Relaxed crystal structures

SrPbTeO6 (P312), relaxed in r2SCAN+rVV10:
{"group": "P312", "cell": {"a": 5.45, "c": 5.261}, "sites": [["Sr", "1a", 0, 0, 0], ["Pb", "1d", "1/3", "2/3", 0.5], ["Te", "1f", "2/3", "1/3", 0.5], ["O", "6l", 0.3873, 0.0319, 0.2882]]}

SrCrO4 (P21/m), no spin, relaxed in r2SCAN+rVV10:
{"group": "P2_1/m", "cell": {"a": 4.578, "b": 5.375, "c": 7.005, "beta": 96.81}, "sites": [["Sr", "2e", 0.3209, 0.25, 0.1805], ["Cr", "2e", 0.0882, 0.25, 0.7225], ["O", "2e", 0.7327, 0.25, 0.72], ["O", "2e", 0.1784, 0.25, 0.5063], ["O", "4f", 0.2117, 0.0035, 0.85]]}

SrCrO4 (P21/m), relaxed in r2SCAN+rVV10:
{"group": "P2_1/m", "cell": {"a": 4.577, "b": 5.376, "c": 7.006, "beta": 96.74}, "sites": [["Sr", "2e", 0.3204, 0.25, 0.1803], ["Cr", "2e", 0.0884, 0.25, 0.7225], ["O", "2e", 0.733, 0.25, 0.7202], ["O", "2e", 0.1787, 0.25, 0.5062], ["O", "4f", 0.2118, 0.0035, 0.8499]]}

SrCrO4 (I41/amd), relaxed in r2SCAN+rVV10:
{"group": "I4_1/amd", "origin": 2, "cell": {"a": 7.486, "c": 6.505}, "sites": [["Sr", "4a", 0, 0.75, 0.125], ["Cr", "4b", 0, 0.25, 0.375], ["O", "16h", 0, 0.0758, 0.2222]]}

SrBiAsO6 (P312), relaxed in r2SCAN:
{"group": "P312", "cell": {"a": 5.243, "c": 5.381}, "sites": [["Sr", "1a", 0, 0, 0], ["Bi", "1d", "1/3", "2/3", 0.5], ["As", "1f", "2/3", "1/3", 0.5], ["O", "6l", 0.3939, 0.0357, 0.2978]]}

SrBiSbO6 (P312), relaxed in r2SCAN+rVV10:
{"group": "P312", "cell": {"a": 5.424, "c": 5.319}, "sites": [["Sr", "1a", 0, 0, 0], ["Bi", "1d", "1/3", "2/3", 0.5], ["Sb", "1f", "2/3", "1/3", 0.5], ["O", "6l", 0.3812, 0.0148, 0.2871]]}
